Relaxed structures: P42/mnm MoO2(101) on I4/mcm Nb5Si3(101)

2 cells of MoO2(101) on 1 of Nb5Si3(101), with [1-1-1] along [1-1-1]; the film is strained by +2.1% and +0.1% in the plane and −0.8% along its normal. The learned potential PET-MAD placed the film on the substrate, for up to three pairs of terminations. DFT then relaxed up to 6 Å on each side of the interface, with the rest of the substrate held and the rest of the film rigid, and the same atoms of each slab alone.

The interface (20 Mo, 30 Nb, 40 O and 18 Si atoms), relaxed in r2SCAN+rVV10:
108
Lattice="7.5291 0 0 0.8473 7.4813 0 0 0 38.4" pbc="T T F"
Si 3.021 0.531 7.231
Nb 0.445 0.446 7.332
Si 4.597 4.07 7.369
Nb 5.942 6.387 7.442
Nb 2.17 2.963 7.697
Si 0.831 5.264 7.781
Nb 5.222 1.606 8.203
Nb 3.248 5.876 8.756
Si 7.569 2.227 9.28
Nb 6.224 4.512 9.49
Si 3.833 3.407 9.633
Nb 8.018 7.154 9.583
Nb 2.429 1.15 9.833
Si 5.35 6.987 10.026
Nb 1.426 4.198 10.393
Nb 5.36 1.827 11.098
Si 2.248 6.514 11.482
Nb 4.342 4.911 11.73
Si 2.969 2.658 11.891
Nb 7.161 6.391 11.857
Nb 0.565 1.534 12.023
Si 6.73 3.798 12.25
Nb 3.495 0.176 12.648
Nb 1.589 4.364 13.337
Si 5.883 0.742 13.735
Nb 4.515 3.006 13.981
Si 2.118 1.892 14.121
Nb 6.306 5.633 14.121
Nb 1.589 7.117 14.261
Si 3.692 5.504 14.526
Nb 7.243 2.696 14.908
Nb 3.669 0.348 15.606
Si 8.056 4.991 16.015
Nb 2.66 3.407 16.219
Si 1.284 1.147 16.361
Nb 5.444 4.897 16.442
Nb 6.376 0.015 16.482
Si 5.039 2.323 16.727
Nb 2.631 6.133 17.123
Nb 7.426 2.847 17.811
Si 4.997 6.824 18.194
Si 0.357 0.381 18.488
Nb 2.732 1.492 18.739
Si 1.989 4.062 18.77
Nb 4.65 4.109 18.823
Nb 7.253 5.653 18.974
Nb 5.623 1.259 19.265
Nb 2.713 6.325 19.969
O 4.145 2.224 20.351
O 5.873 4.552 20.445
O 1.845 0.898 20.615
O 0.789 5.89 20.809
Mo 7.381 0.401 21.018
Mo 7.802 3.947 21.015
Mo 3.76 0.306 21.101
Mo 3.793 4.084 21.167
O 7.069 2.247 21.793
O 3.757 5.995 21.826
O 2.043 3.529 21.872
O 6.361 7.305 21.856
O 3.024 1.023 22.929
O 4.658 3.334 22.928
O 7.125 4.702 22.871
O 1.327 7.103 22.999
Mo 6.459 2.918 23.648
Mo 6.968 6.59 23.649
Mo 2.752 2.861 23.68
Mo 3.127 6.692 23.686
O 6.014 1.034 24.193
O 0.842 2.608 24.191
O 2.672 4.797 24.18
O 5.038 6.354 24.178
O 1.942 0.237 25.318
O 3.777 2.389 25.306
O 6.115 3.972 25.289
O 7.965 6.106 25.296
Mo 1.868 2.11 25.837
Mo 5.634 2.112 25.837
Mo 2.293 5.853 25.837
Mo 6.056 5.851 25.837
O 5.035 0.256 26.55
O 7.488 1.724 26.544
O 1.695 3.997 26.55
O 4.147 5.464 26.544
O 2.529 1.367 27.616
O 4.971 2.849 27.617
O 6.717 5.107 27.616
O 1.63 6.59 27.617
Mo 0.65 0.931 28.336
Mo 4.326 1.029 28.339
Mo 4.838 4.672 28.336
Mo 0.985 4.769 28.339
O 6.228 0.724 28.874
O 0.56 2.856 28.869
O 2.887 4.464 28.874
O 4.749 6.596 28.869
O 1.611 0.407 30.055
O 3.913 2.042 30.062
O 5.799 4.147 30.055
O 8.101 5.783 30.062
Mo 3.599 0.069 30.485
Mo 7.147 0.312 30.486
Mo 7.787 3.809 30.485
Mo 3.806 4.053 30.486
O 7.251 2.031 31.193
O 1.973 3.722 31.194
O 3.91 5.772 31.193
O 6.161 7.463 31.194

The strained slab of P42/mnm MoO2(101) alone (20 Mo and 40 O atoms), relaxed in r2SCAN+rVV10:
60
Lattice="7.5291 0 0 0.8473 7.4813 0 0 0 24" pbc="T T F"
O 1.675 0.446 6.805
O 3.862 2.211 6.802
O 5.865 4.186 6.804
O 8.051 5.952 6.803
Mo 7.431 0.302 7.338
Mo 3.52 0.466 7.336
Mo 4.092 4.042 7.337
Mo 7.711 4.207 7.337
O 7.163 2.136 7.874
O 1.972 3.731 7.873
O 3.823 5.875 7.872
O 6.159 7.473 7.875
O 2.868 1.102 9.037
O 4.649 3.322 9.037
O 7.056 4.842 9.037
O 1.309 7.062 9.038
Mo 2.715 2.973 9.759
Mo 6.492 2.959 9.758
Mo 3.151 6.7 9.758
Mo 6.903 6.713 9.758
O 6.002 1.102 10.287
O 0.814 2.695 10.286
O 2.661 4.843 10.286
O 5.002 6.435 10.285
O 1.906 0.307 11.369
O 3.752 2.456 11.371
O 6.094 4.048 11.369
O 7.94 6.196 11.371
Mo 1.846 2.185 11.928
Mo 5.612 2.186 11.928
Mo 2.271 5.927 11.928
Mo 6.035 5.925 11.928
O 5.013 0.33 12.641
O 7.466 1.798 12.635
O 1.673 4.071 12.641
O 4.125 5.539 12.635
O 2.507 1.441 13.707
O 4.949 2.923 13.708
O 6.695 5.182 13.707
O 1.608 6.664 13.708
Mo 0.628 1.005 14.427
Mo 4.304 1.103 14.43
Mo 4.816 4.746 14.427
Mo 0.963 4.843 14.43
O 6.206 0.798 14.965
O 0.538 2.93 14.96
O 2.865 4.539 14.965
O 4.727 6.671 14.96
O 1.589 0.481 16.146
O 5.777 4.221 16.146
O 3.891 2.116 16.153
O 8.079 5.857 16.153
Mo 3.577 0.143 16.576
Mo 7.125 0.386 16.577
Mo 7.765 3.884 16.576
Mo 3.784 4.127 16.577
O 5.292 0.056 17.285
O 7.229 2.106 17.284
O 1.951 3.797 17.285
O 3.888 5.846 17.284

The interface (20 Mo, 30 Nb, 40 O and 18 Si atoms), relaxed in r2SCAN+rVV10:
108
Lattice="7.5291 0 0 0.8473 7.4813 0 0 0 38.4" pbc="T T F"
Nb 7.042 3.269 7.16
Si 3.075 0.47 7.512
Nb 0.484 0.611 7.515
Si 4.605 4.094 7.532
Nb 6.01 6.303 7.71
Nb 2.199 2.934 7.936
Si 0.91 5.286 8.002
Nb 5.203 1.661 8.483
Nb 3.296 5.84 9.036
Si 7.585 2.21 9.54
Nb 6.199 4.481 9.765
Nb 8.014 7.146 9.812
Si 3.829 3.393 9.917
Nb 2.42 1.122 10.094
Si 5.365 6.985 10.303
Nb 1.428 4.196 10.671
Nb 5.363 1.825 11.389
Si 2.239 6.514 11.738
Nb 4.333 4.911 12.008
Si 2.966 2.649 12.138
Nb 7.154 6.389 12.138
Nb 0.569 1.534 12.278
Si 6.73 3.798 12.524
Nb 3.495 0.176 12.922
Nb 1.589 4.364 13.611
Si 5.883 0.742 14.008
Nb 4.515 3.006 14.254
Si 2.105 1.884 14.391
Nb 6.287 5.631 14.393
Nb 1.587 7.096 14.549
Si 3.687 5.497 14.815
Nb 7.237 2.702 15.184
Nb 3.654 0.352 15.876
Si 8.073 5.037 16.23
Nb 2.665 3.405 16.487
Si 1.257 1.139 16.632
Nb 5.454 4.854 16.702
Nb 6.382 0.053 16.782
Si 5.017 2.297 17.118
Nb 2.627 6.168 17.455
Nb 7.453 2.852 18.063
Si 5.063 6.721 18.443
Nb 2.834 1.53 18.776
Si 0.414 0.434 18.919
Nb 7.465 5.652 18.981
Si 2.123 4.053 19.051
Nb 4.695 4.129 19.111
Nb 5.51 1.093 19.823
O 3.43 1.349 20.734
O 5.699 2.99 20.657
O 7.603 5.232 20.933
O 2.554 6.687 20.945
Mo 7.764 3.294 20.986
Mo 4.349 6.817 21.062
Mo 8.223 7.072 21.246
Mo 3.655 3.238 21.254
O 5.426 0.125 21.773
O 0.476 1.494 21.873
O 4.56 5.01 21.902
O 1.981 3.743 21.992
O 2.913 0.231 23.035
O 4.551 2.572 23.043
O 7.034 3.978 23.053
O 1.206 6.338 23.14
Mo 1.087 0.688 23.725
Mo 4.768 0.732 23.738
Mo 5.273 4.386 23.725
Mo 1.387 4.489 23.779
O 5.735 6.279 24.233
O 6.69 1.008 24.261
O 1.517 2.557 24.291
O 3.321 4.726 24.267
O 3.764 1.193 25.376
O 5.587 3.365 25.389
O 7.944 4.942 25.423
O 2.267 7.106 25.383
Mo 1.905 1.482 25.916
Mo 5.668 1.481 25.916
Mo 2.327 5.221 25.916
Mo 6.093 5.222 25.916
O 7.579 1.867 26.629
O 2.504 3.336 26.624
O 4.238 5.607 26.629
O 6.692 7.077 26.624
O 2.569 0.741 27.695
O 5.01 2.223 27.696
O 6.758 4.482 27.695
O 1.669 5.964 27.696
Mo 3.214 2.56 28.416
Mo 6.891 2.659 28.418
Mo 7.402 6.3 28.416
Mo 3.551 6.399 28.418
O 1.312 2.865 28.949
O 5.5 6.606 28.949
O 6.98 0.734 28.953
O 3.639 4.475 28.953
O 3.627 1.546 30.134
O 5.931 3.183 30.141
O 7.815 5.287 30.134
O 2.59 6.924 30.141
Mo 0.398 3.273 30.564
Mo 3.945 3.515 30.565
Mo 4.586 7.013 30.564
Mo 8.133 7.256 30.565
O 0.291 1.559 31.273
O 2.225 3.606 31.272
O 4.479 5.3 31.273
O 6.413 7.347 31.272

The slab of I4/mcm Nb5Si3(101) alone (30 Nb and 18 Si atoms), relaxed in r2SCAN+rVV10:
48
Lattice="7.5291 0 0 0.8473 7.4813 0 0 0 25.6" pbc="T T F"
Nb 7.042 3.269 6.693
Si 3.075 0.47 7.045
Nb 0.484 0.611 7.048
Si 4.605 4.094 7.065
Nb 6.01 6.303 7.243
Nb 2.199 2.934 7.469
Si 0.91 5.286 7.535
Nb 5.203 1.661 8.016
Nb 3.296 5.84 8.569
Si 7.585 2.21 9.073
Nb 6.199 4.481 9.298
Nb 8.014 7.146 9.345
Si 3.829 3.393 9.45
Nb 2.42 1.122 9.627
Si 5.365 6.985 9.836
Nb 1.428 4.196 10.204
Nb 5.363 1.825 10.922
Si 2.239 6.514 11.271
Nb 4.333 4.911 11.541
Si 2.966 2.649 11.671
Nb 7.154 6.389 11.671
Nb 0.569 1.534 11.811
Si 6.73 3.798 12.057
Nb 3.495 0.176 12.455
Nb 1.589 4.364 13.144
Si 5.883 0.742 13.541
Nb 4.515 3.006 13.787
Si 2.101 1.879 13.921
Nb 6.29 5.622 13.946
Nb 1.589 7.105 14.089
Si 3.687 5.503 14.355
Nb 7.246 2.724 14.712
Nb 3.642 0.353 15.407
Si 8.055 5.043 15.818
Nb 2.632 3.414 15.986
Si 1.232 1.145 16.185
Nb 6.393 0.059 16.333
Nb 5.424 4.9 16.306
Si 5.025 2.339 16.512
Nb 2.617 6.193 17.084
Nb 7.397 2.881 17.613
Si 4.997 6.774 18.059
Nb 2.817 1.629 18.152
Nb 7.399 5.752 18.442
Si 0.452 0.451 18.579
Nb 4.585 3.909 18.588
Si 1.991 4.088 18.593
Nb 5.553 1.272 18.955

The interface (20 Mo, 30 Nb, 40 O and 18 Si atoms), relaxed in r2SCAN+rVV10:
108
Lattice="7.5291 0 0 0.8473 7.4813 0 0 0 38.4" pbc="T T F"
Nb 3.002 5.721 7.019
Nb 7.116 3.263 7.648
Si 3.096 0.523 7.816
Si 4.675 4.063 7.94
Nb 0.52 0.542 8.021
Nb 5.976 6.356 8.161
Nb 2.251 3.015 8.424
Si 0.878 5.337 8.53
Nb 5.196 1.666 8.979
Nb 3.3 5.847 9.609
Si 7.595 2.213 10.036
Nb 6.193 4.495 10.248
Si 3.832 3.39 10.426
Nb 8.018 7.154 10.358
Nb 2.443 1.135 10.579
Si 5.395 7.013 10.801
Nb 1.416 4.196 11.19
Nb 5.37 1.837 11.897
Si 2.247 6.519 12.261
Nb 4.343 4.905 12.507
Si 2.966 2.649 12.647
Nb 7.154 6.389 12.647
Nb 0.569 1.534 12.787
Si 6.73 3.798 13.033
Nb 3.495 0.176 13.431
Nb 1.589 4.364 14.119
Si 5.883 0.742 14.517
Nb 4.517 3.001 14.751
Si 2.11 1.867 14.906
Nb 6.289 5.633 14.922
Nb 1.578 7.106 15.06
Si 3.669 5.489 15.337
Nb 7.248 2.692 15.714
Nb 3.669 0.314 16.369
Si 0.573 5.022 16.706
Nb 2.65 3.394 16.978
Si 1.24 1.133 17.201
Nb 5.432 4.824 17.203
Si 5.061 2.322 17.402
Nb 7.247 7.476 17.359
Nb 2.679 6.13 18.062
Nb 7.282 2.736 18.803
Si 5.152 6.694 18.944
Nb 3.009 1.445 19.106
Nb 7.426 5.406 19.347
Si 1.95 3.903 19.396
Nb 4.515 4.196 19.764
Si 7.518 0.38 19.862
O 1.653 0.222 20.418
O 6.429 3.902 20.623
O 4.02 2.284 20.761
O 8.006 6.535 20.994
Mo 5.998 1.957 21.204
Mo 2.316 5.628 21.154
Mo 1.926 2.176 21.324
Mo 6.077 5.905 21.477
O 4.189 5.264 21.721
O 5.104 0.245 22.038
O 1.721 3.968 22.11
O 7.652 1.674 22.172
O 2.653 1.31 23.095
O 5.13 2.777 23.118
O 6.845 5.053 23.128
O 1.814 6.485 23.155
Mo 0.778 0.837 23.89
Mo 4.471 0.944 23.86
Mo 4.957 4.571 23.859
Mo 1.162 4.673 23.906
O 6.38 0.625 24.403
O 0.711 2.786 24.434
O 3.037 4.365 24.413
O 4.857 6.529 24.354
O 1.785 0.372 25.519
O 4.113 1.984 25.5
O 5.963 4.13 25.477
O 0.77 5.726 25.529
Mo 3.639 0.118 26.049
Mo 7.403 0.116 26.048
Mo 4.062 3.857 26.048
Mo 7.828 3.858 26.049
O 7.229 2.002 26.762
O 2.152 3.47 26.756
O 3.888 5.743 26.762
O 6.34 7.21 26.756
O 2.976 0.855 27.829
O 4.723 3.113 27.827
O 7.164 4.595 27.829
O 1.381 6.854 27.827
Mo 2.843 2.677 28.548
Mo 7.032 6.418 28.548
Mo 6.519 2.775 28.55
Mo 3.178 6.515 28.55
O 6.095 0.861 29.081
O 0.892 2.47 29.086
O 2.754 4.602 29.081
O 5.08 6.211 29.086
O 1.918 0.048 30.273
O 3.804 2.153 30.267
O 6.106 3.788 30.273
O 7.992 5.893 30.267
Mo 5.793 1.815 30.696
Mo 1.811 2.058 30.697
Mo 2.452 5.555 30.696
Mo 5.999 5.799 30.697
O 5.256 0.037 31.404
O 7.508 1.728 31.405
O 1.915 3.778 31.404
O 4.167 5.468 31.405
